Relaxed structures from a DFT study of Ga on Si's site at the 90° Shockley partial in Si (Fd-3m)

They can include metastable forms and reference structures, such as a clean host or a free molecule. Learned potentials proposed many of the starting structures, and made any amorphous part.

The defect in the dipole's cell (GaSi575, charge -1), relaxed in r2SCAN:
576
Lattice="18.8602 -18.9094 0.0129 21.0645 18.9094 -0.0214 0 0 15.3992" pbc="T T T"
Si 19.641 -16.149 0.019
Si 21.828 -15.349 0.019
Si 15.065 -13.003 0.021
Si 21.737 -12.991 0.014
Si 17.285 -12.205 0.017
Si 23.922 -12.162 0.012
Si 10.543 -9.858 0.007
Si 17.261 -9.839 0.014
Si 23.899 -9.82 0.009
Si 19.486 -9.053 0.011
Si 19.519 -6.692 0.012
Si 26.128 -6.698 0.001
Si 8.259 -5.882 0.01
Si 15.07 -5.896 0.005
Si 21.746 -5.902 0.008
Si 28.341 -5.93 0.024
Si 28.388 -3.585 0.033
Si 15.168 -3.53 0.004
Si 21.852 -3.543 0.009
Si 3.679 -2.757 0.02
Si 17.442 -2.756 0.005
Si 24.086 -2.754 0.001
Si 17.738 -0.406 0.013
Si 1.081 0.396 0.029
Si 19.977 0.397 -0.005
Si 20.259 2.747 0.006
Si 34.032 2.695 0.002
Si 7.341 2.791 0.002
Si 13.744 2.895 0.017
Si 22.509 3.542 0.006
Si 36.226 3.538 -0.011
Si 15.953 3.605 0.007
Si 29.37 5.822 0.025
Si 16.016 5.941 0.01
Si 22.619 5.901 0.004
Si 18.227 6.71 0.004
Si 24.864 6.675 0.008
Si 31.614 6.659 0.007
Si 24.895 9.042 0.003
Si 11.644 9.064 -0.008
Si 18.249 9.057 0.006
Si 13.849 9.828 0.026
Si 20.457 9.848 -0.001
Si 27.13 9.826 0.015
Si 20.422 12.203 -0.004
Si 27.103 12.202 0.001
Si 16.021 12.944 -0.01
Si 22.631 12.994 -0.005
Si 22.535 15.353 -0.007
Si 18.107 16.13 -0.012
Si 3.346 -0.398 0.08
Si 7.63 0.428 0.071
Si 29.32 3.42 0.058
Si 13.827 12.16 0.059
Si 30.6 -2.845 0.16
Si 13.349 0.613 0.263
Si 31.139 -0.601 0.673
Si 11.135 0.617 1.255
Si 33.353 -0.588 1.662
Si 11.719 -3.425 1.806
Si 10.579 2.868 1.76
Si 16.316 -16.145 1.941
Si 18.518 -15.349 1.944
Si 18.419 -12.991 1.939
Si 25.024 -12.959 1.923
Si 13.881 -12.245 1.937
Si 20.626 -12.2 1.937
Si 13.901 -9.859 1.93
Si 20.596 -9.844 1.933
Si 27.187 -9.819 1.907
Si 16.134 -9.055 1.939
Si 29.405 -9.094 1.927
Si 9.433 -9.041 1.943
Si 22.803 -9.044 1.935
Si 29.402 -6.774 1.934
Si 16.17 -6.682 1.941
Si 22.832 -6.695 1.933
Si 9.434 -6.637 1.93
Si 18.415 -5.904 1.938
Si 25.046 -5.913 1.926
Si 11.687 -5.824 1.869
Si 25.135 -3.564 1.928
Si 4.832 -3.535 1.949
Si 18.52 -3.541 1.941
Si 33.749 -2.882 1.929
Si 20.77 -2.751 1.931
Si 14.057 -2.701 1.909
Si 21.047 -0.399 1.914
Si 27.598 -0.442 1.885
Si 23.318 0.389 1.864
Si 37.705 0.402 1.913
Si 23.621 2.739 1.919
Si 4.076 2.761 1.934
Si 16.967 2.756 1.937
Ga 32.719 3.37 1.927
Si 19.193 3.546 1.934
Si 25.914 3.486 1.916
Si 6.227 3.608 1.905
Si 12.712 3.731 1.922
Si 32.715 5.817 1.918
Si 19.298 5.901 1.93
Si 25.992 5.864 1.922
Si 12.735 6.038 1.931
Si 14.95 6.74 1.935
Si 21.523 6.696 1.929
Si 8.342 6.768 1.862
Si 28.269 9.025 1.938
Si 14.954 9.067 1.946
Si 21.557 9.056 1.927
Si 17.154 9.849 1.93
Si 23.782 9.844 1.926
Si 17.117 12.191 1.928
Si 23.756 12.209 1.924
Si 19.31 12.986 1.923
Si 25.979 13.007 1.926
Si 19.211 15.336 1.915
Si 21.396 16.143 1.916
Si 21.077 18.502 1.925
Si 31.594 -6.006 2.022
Si 27.348 -2.793 1.958
Si 7.056 -2.705 1.956
Si 14.529 -0.373 2.01
Si 4.478 0.414 2.001
Si 16.747 0.401 1.961
Si 30.36 2.625 2.034
Si 28.255 6.625 1.96
Si 31.578 -3.681 2.091
Si 6.791 -0.339 2.107
Si 29.778 0.339 2.317
Si 11.234 -0.341 3.462
Si 34.268 0.345 3.688
Si 9.469 3.684 3.695
Si 26.089 -9.07 3.84
Si 12.775 -9.032 3.845
Si 12.792 -6.633 3.825
Si 24.074 -2.76 3.849
Si 10.658 -2.648 3.754
Si 24.292 -0.405 3.826
Si 36.568 -0.423 3.787
Si 1.101 0.404 3.845
Si 26.508 0.369 3.777
Si 34.004 2.699 3.844
Si 13.685 2.783 3.828
Si 22.522 3.538 3.846
Si 36.211 3.522 3.849
Si 22.63 5.902 3.848
Si 9.451 6.009 3.764
Si 31.613 6.648 3.844
Si 24.878 6.68 3.844
Si 24.912 9.057 3.846
Si 20.413 12.193 3.849
Si 27.146 12.25 3.847
Si 22.621 12.984 3.846
Si 22.518 15.341 3.841
Si 18.111 16.143 3.839
Si 19.647 -16.146 3.868
Si 21.833 -15.343 3.87
Si 15.058 -13.018 3.851
Si 21.733 -12.992 3.862
Si 17.281 -12.217 3.86
Si 23.925 -12.195 3.858
Si 10.542 -9.865 3.872
Si 17.261 -9.851 3.858
Si 23.89 -9.852 3.856
Si 19.486 -9.062 3.858
Si 19.521 -6.702 3.857
Si 26.093 -6.743 3.851
Si 28.308 -6.04 3.855
Si 15.054 -5.869 3.864
Si 21.744 -5.906 3.856
Si 8.322 -5.803 3.864
Si 28.33 -3.733 3.864
Si 21.848 -3.551 3.853
Si 34.816 -3.608 3.878
Si 15.128 -3.493 3.87
Si 8.309 -3.388 3.854
Si 3.654 -2.767 3.864
Si 17.421 -2.743 3.867
Si 3.333 -0.406 3.87
Si 17.723 -0.393 3.922
Si 13.43 0.426 3.901
Si 19.995 0.396 3.873
Si 20.271 2.748 3.855
Si 26.975 2.7 3.887
Si 7.296 2.893 3.856
Si 15.902 3.554 3.858
Si 29.364 5.814 3.913
Si 15.993 5.906 3.86
Si 18.209 6.688 3.853
Si 11.643 6.775 3.852
Si 18.238 9.038 3.851
Si 11.639 9.094 3.859
Si 13.857 9.818 3.878
Si 20.447 9.837 3.852
Si 27.152 9.857 3.855
Si 13.842 12.141 3.91
Si 16.02 12.96 3.862
Si 30.464 -2.869 4.026
Si 29.306 3.41 3.969
Si 7.704 0.603 4.123
Si 29.904 -0.618 4.524
Si 9.907 0.608 5.124
Si 27.693 -0.616 5.522
Si 10.446 2.852 5.627
Si 11.709 -3.434 5.739
Si 33.417 -0.434 5.709
Si 37.699 0.397 5.704
Si 8.357 6.749 5.714
Si 21.103 18.51 5.744
Si 16.315 -16.151 5.787
Si 18.518 -15.357 5.798
Si 18.412 -12.998 5.788
Si 25.023 -12.944 5.796
Si 13.938 -12.212 5.779
Si 20.621 -12.208 5.788
Si 20.587 -9.853 5.786
Si 13.913 -9.835 5.768
Si 27.195 -9.828 5.76
Si 16.148 -9.05 5.781
Si 22.795 -9.06 5.78
Si 29.4 -9.064 5.795
Si 9.427 -9.039 5.793
Si 16.18 -6.683 5.778
Si 22.817 -6.714 5.782
Si 29.397 -6.743 5.803
Si 9.431 -6.641 5.789
Si 31.602 -6.001 5.844
Si 18.424 -5.907 5.781
Si 25.027 -5.944 5.776
Si 11.68 -5.831 5.763
Si 4.817 -3.552 5.78
Si 25.089 -3.609 5.779
Si 18.532 -3.548 5.78
Si 27.298 -2.897 5.769
Si 20.781 -2.752 5.78
Si 33.703 -2.795 5.785
Si 7.026 -2.708 5.771
Si 14.017 -2.695 5.818
Si 21.062 -0.402 5.792
Si 4.318 0.408 5.821
Si 16.588 0.407 5.846
Si 23.3 0.402 5.774
Si 16.954 2.749 5.785
Si 4.081 2.773 5.782
Si 23.593 2.752 5.785
Si 19.188 3.538 5.777
Si 25.863 3.525 5.786
Si 32.876 3.496 5.787
Si 6.237 3.63 5.8
Si 12.659 3.585 5.754
Si 12.703 5.93 5.763
Si 19.296 5.898 5.777
Si 25.974 5.891 5.781
Si 32.782 5.873 5.765
Si 14.916 6.697 5.785
Si 21.524 6.686 5.774
Si 28.233 6.659 5.805
Si 14.937 9.036 5.8
Si 21.556 9.047 5.774
Si 28.259 9.047 5.788
Si 17.145 9.817 5.777
Si 23.782 9.832 5.772
Si 17.12 12.159 5.772
Si 23.751 12.197 5.768
Si 19.306 12.986 5.772
Si 25.972 12.992 5.77
Si 19.215 15.342 5.767
Si 21.403 16.146 5.767
Si 31.578 -3.679 5.897
Si 6.526 -0.373 5.883
Si 14.265 -0.334 5.947
Si 30.64 2.682 5.877
Si 31.231 0.372 6.167
Si 9.814 -0.372 7.309
Si 26.778 0.331 7.538
Si 10.407 -2.68 7.596
Si 24.454 -0.41 7.64
Si 34.515 0.373 7.598
Si 9.466 3.677 7.587
Si 9.443 6 7.641
Si 19.65 -16.149 7.721
Si 21.835 -15.347 7.721
Si 15.07 -12.999 7.711
Si 21.739 -12.99 7.713
Si 17.291 -12.205 7.715
Si 23.924 -12.161 7.712
Si 10.548 -9.867 7.715
Si 17.261 -9.839 7.712
Si 23.9 -9.819 7.708
Si 12.784 -9.055 7.696
Si 19.486 -9.053 7.711
Si 26.107 -9.037 7.686
Si 12.813 -6.669 7.675
Si 19.519 -6.692 7.711
Si 26.129 -6.698 7.701
Si 8.258 -5.88 7.712
Si 15.069 -5.898 7.705
Si 21.747 -5.902 7.708
Si 28.341 -5.93 7.723
Si 28.386 -3.585 7.731
Si 34.807 -3.634 7.684
Si 8.183 -3.507 7.699
Si 15.167 -3.531 7.704
Si 21.853 -3.543 7.709
Si 3.679 -2.757 7.72
Si 17.441 -2.757 7.705
Si 24.088 -2.753 7.701
Si 17.737 -0.407 7.714
Si 36.725 -0.409 7.661
Si 1.084 0.397 7.73
Si 19.976 0.397 7.696
Si 20.256 2.747 7.708
Si 27.027 2.693 7.666
Si 34.012 2.708 7.719
Si 7.343 2.792 7.7
Si 13.743 2.895 7.716
Si 29.339 3.427 7.74
Si 22.505 3.542 7.709
Si 36.226 3.545 7.702
Si 15.952 3.605 7.707
Si 29.365 5.826 7.719
Si 16.015 5.941 7.71
Si 22.618 5.901 7.705
Si 31.614 6.639 7.693
Si 11.647 6.741 7.683
Si 18.226 6.71 7.703
Si 24.864 6.676 7.707
Si 24.893 9.043 7.704
Si 11.644 9.063 7.691
Si 18.248 9.056 7.705
Si 13.85 9.827 7.726
Si 20.457 9.848 7.699
Si 27.129 9.826 7.714
Si 20.422 12.203 7.697
Si 27.103 12.202 7.701
Si 16.022 12.941 7.689
Si 22.631 12.994 7.695
Si 22.536 15.353 7.693
Si 18.103 16.135 7.688
Si 3.349 -0.398 7.781
Si 7.63 0.429 7.77
Si 13.827 12.159 7.758
Si 30.599 -2.852 7.857
Si 13.348 0.613 7.963
Si 31.138 -0.607 8.356
Si 11.135 0.617 8.954
Si 33.342 -0.604 9.36
Si 11.718 -3.425 9.505
Si 10.579 2.869 9.46
Si 16.326 -16.144 9.641
Si 18.528 -15.346 9.643
Si 18.423 -12.989 9.638
Si 25.026 -12.958 9.623
Si 13.897 -12.259 9.637
Si 20.63 -12.198 9.636
Si 13.891 -9.866 9.629
Si 20.598 -9.842 9.633
Si 27.188 -9.818 9.607
Si 16.131 -9.065 9.639
Si 29.406 -9.094 9.627
Si 9.432 -9.044 9.643
Si 22.806 -9.042 9.634
Si 29.402 -6.774 9.634
Si 16.166 -6.688 9.641
Si 22.835 -6.691 9.632
Si 9.434 -6.638 9.63
Si 18.413 -5.909 9.637
Si 25.051 -5.908 9.626
Si 11.686 -5.825 9.569
Si 25.142 -3.556 9.628
Si 4.833 -3.535 9.648
Si 18.518 -3.544 9.64
Si 33.749 -2.895 9.628
Si 20.769 -2.752 9.631
Si 14.056 -2.702 9.608
Si 21.046 -0.4 9.613
Si 27.615 -0.426 9.585
Si 23.319 0.389 9.564
Si 37.709 0.403 9.613
Si 23.621 2.739 9.619
Si 4.083 2.762 9.633
Si 16.964 2.755 9.637
Si 32.737 3.383 9.63
Si 19.189 3.546 9.634
Si 25.917 3.487 9.616
Si 6.232 3.609 9.605
Si 12.712 3.731 9.621
Si 32.719 5.799 9.62
Si 19.297 5.901 9.629
Si 25.991 5.865 9.621
Si 12.735 6.038 9.631
Si 14.95 6.74 9.635
Si 21.522 6.696 9.628
Si 8.343 6.769 9.562
Si 28.268 9.025 9.638
Si 14.954 9.067 9.646
Si 21.556 9.056 9.627
Si 17.154 9.847 9.629
Si 23.781 9.844 9.626
Si 17.118 12.189 9.627
Si 23.755 12.21 9.623
Si 19.31 12.989 9.622
Si 25.979 13.007 9.626
Si 19.21 15.339 9.614
Si 21.396 16.143 9.615
Si 21.081 18.503 9.625
Si 31.594 -6.008 9.722
Si 27.359 -2.784 9.658
Si 7.056 -2.703 9.656
Si 14.528 -0.373 9.709
Si 4.482 0.415 9.7
Si 16.745 0.401 9.661
Si 30.385 2.647 9.732
Si 28.255 6.624 9.66
Si 31.575 -3.684 9.791
Si 6.793 -0.337 9.806
Si 29.813 0.339 10.023
Si 11.233 -0.341 11.162
Si 34.249 0.337 11.378
Si 9.47 3.685 11.395
Si 26.09 -9.068 11.539
Si 12.775 -9.034 11.547
Si 12.791 -6.634 11.525
Si 24.076 -2.759 11.548
Si 10.658 -2.648 11.453
Si 24.296 -0.404 11.524
Si 36.565 -0.415 11.484
Si 1.106 0.404 11.544
Si 26.515 0.37 11.476
Si 33.983 2.706 11.523
Si 13.685 2.783 11.528
Si 22.52 3.538 11.543
Si 36.212 3.527 11.536
Si 22.63 5.902 11.547
Si 9.451 6.009 11.464
Si 24.878 6.681 11.544
Si 24.911 9.057 11.545
Si 20.413 12.193 11.547
Si 27.146 12.25 11.546
Si 22.62 12.984 11.546
Si 22.518 15.341 11.54
Si 18.107 16.147 11.538
Si 19.656 -16.145 11.565
Si 21.839 -15.341 11.567
Si 15.063 -13.014 11.56
Si 21.735 -12.991 11.562
Si 17.287 -12.217 11.561
Si 23.927 -12.193 11.557
Si 10.546 -9.873 11.564
Si 17.261 -9.851 11.559
Si 23.891 -9.85 11.555
Si 19.486 -9.062 11.558
Si 19.521 -6.702 11.557
Si 26.095 -6.741 11.55
Si 28.309 -6.038 11.555
Si 15.053 -5.871 11.564
Si 21.745 -5.905 11.556
Si 8.321 -5.8 11.561
Si 28.333 -3.73 11.565
Si 34.817 -3.612 11.579
Si 15.127 -3.494 11.569
Si 21.85 -3.55 11.552
Si 8.308 -3.386 11.552
Si 3.654 -2.767 11.564
Si 17.42 -2.744 11.566
Si 3.337 -0.406 11.569
Si 17.722 -0.394 11.621
Si 13.43 0.426 11.601
Si 19.993 0.395 11.571
Si 20.269 2.747 11.553
Si 26.988 2.699 11.578
Si 7.298 2.894 11.557
Si 15.901 3.554 11.558
Si 29.359 5.818 11.617
Si 15.993 5.906 11.56
Si 31.612 6.63 11.559
Si 18.208 6.688 11.553
Si 11.643 6.775 11.552
Si 18.238 9.038 11.551
Si 11.639 9.094 11.559
Si 13.857 9.818 11.578
Si 20.446 9.837 11.551
Si 27.151 9.857 11.555
Si 13.841 12.14 11.611
Si 16.02 12.956 11.561
Si 30.466 -2.867 11.728
Si 29.33 3.417 11.686
Si 7.704 0.604 11.823
Si 29.912 -0.614 12.236
Si 9.908 0.608 12.824
Si 27.694 -0.613 13.225
Si 10.446 2.852 13.328
Si 11.709 -3.434 13.438
Si 33.416 -0.438 13.412
Si 37.7 0.396 13.404
Si 8.357 6.749 13.414
Si 21.104 18.509 13.44
Si 16.315 -16.151 13.484
Si 18.518 -15.357 13.485
Si 18.412 -12.998 13.491
Si 25.023 -12.944 13.496
Si 13.939 -12.211 13.486
Si 20.621 -12.208 13.488
Si 20.588 -9.852 13.486
Si 13.913 -9.835 13.472
Si 27.195 -9.828 13.46
Si 16.148 -9.05 13.482
Si 22.795 -9.06 13.48
Si 29.4 -9.064 13.494
Si 9.427 -9.038 13.486
Si 16.18 -6.683 13.478
Si 22.817 -6.714 13.482
Si 29.397 -6.742 13.503
Si 9.431 -6.641 13.481
Si 31.601 -6 13.544
Si 18.424 -5.906 13.481
Si 25.028 -5.943 13.476
Si 11.68 -5.831 13.463
Si 4.817 -3.552 13.48
Si 25.091 -3.608 13.478
Si 18.532 -3.548 13.479
Si 27.3 -2.896 13.47
Si 20.781 -2.752 13.479
Si 33.703 -2.797 13.481
Si 7.026 -2.708 13.47
Si 14.017 -2.695 13.518
Si 21.063 -0.402 13.489
Si 4.318 0.408 13.521
Si 16.588 0.407 13.545
Si 23.3 0.402 13.471
Si 16.954 2.749 13.484
Si 4.081 2.773 13.483
Si 23.594 2.752 13.477
Si 19.189 3.538 13.476
Si 25.865 3.524 13.477
Si 32.879 3.497 13.485
Si 6.237 3.63 13.5
Si 12.659 3.585 13.455
Si 12.704 5.93 13.463
Si 19.296 5.898 13.477
Si 25.975 5.891 13.479
Si 32.783 5.874 13.483
Si 14.916 6.697 13.485
Si 21.524 6.686 13.473
Si 28.233 6.659 13.515
Si 14.937 9.036 13.5
Si 21.556 9.047 13.473
Si 28.259 9.046 13.487
Si 17.145 9.817 13.477
Si 23.782 9.832 13.472
Si 17.12 12.159 13.473
Si 23.751 12.197 13.468
Si 19.306 12.986 13.47
Si 25.972 12.992 13.47
Si 19.215 15.342 13.464
Si 21.403 16.146 13.465
Si 31.577 -3.678 13.6
Si 6.526 -0.373 13.583
Si 14.265 -0.334 13.646
Si 30.644 2.684 13.6
Si 31.235 0.373 13.883
Si 9.813 -0.373 15.009
Si 26.771 0.332 15.239
Si 10.407 -2.681 15.296
Si 24.451 -0.411 15.338
Si 34.53 0.372 15.284
Si 9.465 3.677 15.287
Si 9.442 5.999 15.341
Si 12.783 -9.052 15.398
Si 26.106 -9.038 15.385
Si 12.814 -6.668 15.374
Si 34.807 -3.631 15.386
Si 8.184 -3.51 15.398
Si 36.729 -0.419 15.358
Si 27.017 2.695 15.359
Si 11.646 6.742 15.383
